Relaxed structures: Pnma BaI2(100) on Pcca BiGaO3(001)

1 cell of BaI2(100) on 2 of BiGaO3(001), with [010] along [010]; the film is strained by +1.2% and −2.7% in the plane and +1.0% along its normal. The learned potential PET-MAD placed the film on the substrate, for up to three pairs of terminations. DFT then relaxed up to 6 Å on each side of the interface, with the rest of the substrate held and the rest of the film rigid, and the same atoms of each slab alone.

The interface (10 Ba, 16 Bi, 16 Ga, 20 I and 48 O atoms), relaxed in r2SCAN+rVV10:
110
Lattice="5.1431 0 0 0 10.8267 0 0 0 56" pbc="T T F"
O 3.397 3.028 7.074
O 3.397 8.441 7.074
Bi 4.869 4.145 8.084
Bi 4.869 9.559 8.084
Ga 2.709 2.04 8.415
Ga 2.709 7.453 8.415
O 0.915 2.176 8.731
O 0.915 7.589 8.731
O 3.631 0.543 9.003
O 3.631 5.956 9.003
O 3.619 3.261 9.7
O 3.619 8.675 9.7
O 0.881 4.848 10.195
O 0.881 10.261 10.195
Bi 5.062 1.34 10.502
Bi 5.062 6.754 10.502
Ga 2.452 4.161 10.844
Ga 2.452 9.574 10.844
O 1.88 2.678 11.858
O 3.313 5.403 11.918
O 1.88 8.091 11.858
O 3.313 10.816 11.918
Ga 2.572 1.353 12.971
Ga 2.572 6.767 12.971
Bi 0 4.06 13.236
Bi 0 9.473 13.236
O 1.187 0.512 13.857
O 3.956 2.194 13.857
O 1.187 5.926 13.857
O 3.956 7.608 13.857
O 1.187 3.219 14.864
O 3.956 4.901 14.864
O 1.187 8.632 14.864
O 3.956 10.315 14.864
Bi 0 1.353 15.486
Bi 0 6.767 15.486
Ga 2.572 4.06 15.751
Ga 2.572 9.473 15.751
O 1.854 0 16.83
O 3.289 2.707 16.83
O 1.854 5.413 16.83
O 3.289 8.12 16.83
Ga 2.572 1.353 17.91
Ga 2.572 6.767 17.91
Bi 0 4.06 18.175
Bi 0 9.473 18.175
O 3.956 0.512 18.796
O 1.187 2.194 18.796
O 3.956 5.926 18.796
O 1.187 7.608 18.796
O 3.956 3.219 19.803
O 1.187 4.901 19.803
O 3.956 8.632 19.803
O 1.187 10.315 19.803
Bi 0 1.353 20.425
Bi 0 6.767 20.425
Ga 2.572 4.06 20.69
Ga 2.572 9.473 20.69
O 1.785 8.127 21.728
O 1.872 2.696 21.78
O 3.238 5.419 21.766
O 3.259 10.795 21.819
Ga 2.73 1.455 22.844
Ga 2.648 6.869 22.81
Bi 0.147 9.528 23.085
Bi 0.017 4.087 23.173
O 4.263 7.655 23.25
O 4.258 2.136 23.609
O 1.477 5.951 23.947
O 1.644 0.558 24.061
O 1.592 8.657 24.544
O 1.373 3.294 24.691
O 4.029 5.109 24.748
O 4.307 10.252 24.939
Ga 2.513 10.079 25.272
Ga 2.32 4.743 25.383
Bi 0.102 6.971 25.385
Bi 0.339 1.426 25.574
O 1.323 5.694 26.602
O 1.873 0.145 26.726
I 3.399 3.4 27.599
I 3.487 7.748 28.115
Ba 2.97 0.099 29.125
Ba 0.903 5.498 29.157
I 0.559 2.111 30.163
I 0.795 8.618 31.161
I 3.334 5.012 31.698
I 3.283 0.65 32.731
Ba 0.71 2.754 33.684
Ba 3.28 8.167 33.698
I 0.711 6.063 34.65
I 0.71 10.43 35.687
I 3.281 3.212 36.181
I 3.278 7.584 37.224
Ba 3.28 0.067 38.187
Ba 0.708 5.48 38.176
I 0.707 2.17 39.139
I 0.708 8.629 40.185
I 3.281 5.021 40.673
I 3.283 0.65 41.713
Ba 0.71 2.754 42.666
Ba 3.28 8.167 42.681
I 0.711 6.063 43.633
I 0.714 10.505 44.735
I 3.281 3.247 45.313
I 3.287 7.515 46.21
Ba 0.714 5.427 46.987
Ba 3.286 0.034 47.41
I 0.71 2.351 48.595
I 0.702 8.946 48.93

The strained slab of Pnma BaI2(100) alone (10 Ba and 20 I atoms), relaxed in r2SCAN+rVV10:
30
Lattice="5.1431 0 0 0 10.8267 0 0 0 34.56" pbc="T T F"
I 3.288 3.511 6.548
I 3.287 7.763 6.935
Ba 0.716 5.448 8.054
Ba 3.289 0.037 8.452
I 0.718 2.098 9.255
I 0.716 8.649 10.193
I 3.288 5.066 10.75
I 3.29 0.656 11.83
Ba 0.717 2.76 12.783
Ba 3.287 8.174 12.797
I 0.718 6.069 13.749
I 0.717 10.436 14.786
I 3.287 3.219 15.28
I 3.285 7.59 16.323
Ba 3.287 0.074 17.286
Ba 0.715 5.487 17.275
I 0.714 2.177 18.238
I 0.715 8.635 19.284
I 3.287 5.027 19.773
I 3.29 0.656 20.812
Ba 0.717 2.76 21.765
Ba 3.287 8.174 21.78
I 0.718 6.069 22.732
I 0.72 10.511 23.834
I 3.288 3.253 24.412
I 3.293 7.522 25.309
Ba 0.72 5.434 26.086
Ba 3.292 0.041 26.509
I 0.717 2.357 27.694
I 0.708 8.952 28.029

The interface (10 Ba, 16 Bi, 16 Ga, 20 I and 48 O atoms), relaxed in r2SCAN+rVV10:
110
Lattice="5.1431 0 0 0 10.8267 0 0 0 56" pbc="T T F"
O 3.397 3.028 6.82
O 3.397 8.441 6.82
Bi 4.869 4.145 7.831
Bi 4.869 9.559 7.831
Ga 2.709 2.04 8.162
Ga 2.709 7.453 8.162
O 0.915 2.176 8.478
O 0.915 7.589 8.478
O 3.631 0.543 8.75
O 3.631 5.956 8.75
O 3.619 3.261 9.446
O 3.619 8.675 9.446
O 0.881 4.848 9.941
O 0.881 10.261 9.941
Bi 5.062 1.34 10.249
Bi 5.062 6.754 10.249
Ga 2.452 4.161 10.591
Ga 2.452 9.574 10.591
O 1.88 2.678 11.605
O 1.88 8.091 11.605
O 3.313 5.403 11.664
O 3.313 10.816 11.664
Ga 2.572 1.353 12.717
Ga 2.572 6.767 12.717
Bi 0 4.06 12.982
Bi 0 9.473 12.982
O 1.187 0.512 13.604
O 3.956 2.194 13.604
O 1.187 5.926 13.604
O 3.956 7.608 13.604
O 1.187 3.219 14.611
O 3.956 4.901 14.611
O 1.187 8.632 14.611
O 3.956 10.315 14.611
Bi 0 1.353 15.233
Bi 0 6.767 15.233
Ga 2.572 4.06 15.498
Ga 2.572 9.473 15.498
O 1.854 0 16.577
O 3.289 2.707 16.577
O 1.854 5.413 16.577
O 3.289 8.12 16.577
Ga 2.572 1.353 17.656
Ga 2.572 6.767 17.656
Bi 0 4.06 17.921
Bi 0 9.473 17.921
O 3.956 0.512 18.543
O 1.187 2.194 18.543
O 3.956 5.926 18.543
O 1.187 7.608 18.543
O 3.956 3.219 19.55
O 1.187 4.901 19.55
O 3.956 8.632 19.55
O 1.187 10.315 19.55
Bi 0 1.353 20.172
Bi 0 6.767 20.172
Ga 2.572 4.06 20.437
Ga 2.572 9.473 20.437
O 3.208 0.01 21.529
O 1.784 2.706 21.465
O 1.883 8.101 21.525
O 3.273 5.367 21.572
Ga 2.629 1.459 22.584
Ga 2.749 6.869 22.582
Bi 0.152 4.1 22.787
Bi 5.132 9.5 22.932
O 4.244 2.263 23.015
O 4.25 7.542 23.397
O 1.409 0.56 23.704
O 1.666 5.956 23.787
O 1.593 3.188 24.244
O 3.986 10.611 24.439
O 1.322 8.741 24.462
O 4.346 4.799 24.665
Ga 2.544 4.617 24.917
Ga 2.288 10.204 25.122
Bi 0.067 1.585 25.159
Bi 0.384 6.789 25.346
O 1.362 0.393 26.364
O 1.933 5.391 26.43
I 3.42 8.821 27.117
I 3.689 1.952 28.594
Ba 3.03 5.203 28.745
Ba 1.039 10.519 28.93
I 0.55 7.149 29.053
I 3.26 8.839 31.256
I 0.817 4.433 31.566
I 0.74 0.67 32.528
Ba 3.31 2.774 33.481
Ba 0.737 8.187 33.495
I 3.311 6.083 34.447
I 3.31 10.45 35.484
I 0.737 3.232 35.977
I 0.735 7.604 37.021
Ba 0.737 0.087 37.983
Ba 3.308 5.5 37.972
I 3.307 2.19 38.936
I 3.308 8.649 39.982
I 0.737 5.04 40.47
I 0.74 0.67 41.51
Ba 3.31 2.774 42.463
Ba 0.737 8.187 42.477
I 3.311 6.083 43.429
I 3.312 10.404 44.293
I 0.739 3.237 44.95
I 0.737 7.659 46.189
Ba 0.741 0.213 46.629
Ba 3.315 5.151 47.042
I 3.314 1.63 48.269
I 0.743 4.901 49.181

The strained slab of Pnma BaI2(100) alone (10 Ba and 20 I atoms), relaxed in r2SCAN+rVV10:
30
Lattice="5.1431 0 0 0 10.8267 0 0 0 35.84" pbc="T T F"
I 3.311 10.383 6.72
I 0.738 7.099 7.653
Ba 0.739 10.588 8.861
Ba 3.31 5.646 9.252
I 3.307 2.273 9.727
I 3.308 8.682 10.956
I 0.737 5.015 11.604
I 0.737 0.702 12.471
Ba 3.307 2.805 13.424
Ba 0.735 8.219 13.438
I 3.308 6.114 14.39
I 3.308 10.482 15.427
I 0.735 3.264 15.921
I 0.732 7.636 16.964
Ba 0.735 0.119 17.927
Ba 3.306 5.532 17.916
I 3.304 2.222 18.88
I 3.305 8.68 19.925
I 0.735 5.072 20.414
I 0.737 0.702 21.453
Ba 3.307 2.805 22.407
Ba 0.735 8.219 22.421
I 3.308 6.114 23.373
I 3.31 10.435 24.236
I 0.737 3.269 24.893
I 0.734 7.691 26.133
Ba 0.738 0.244 26.573
Ba 3.312 5.182 26.986
I 3.311 1.662 28.213
I 0.74 4.933 29.124
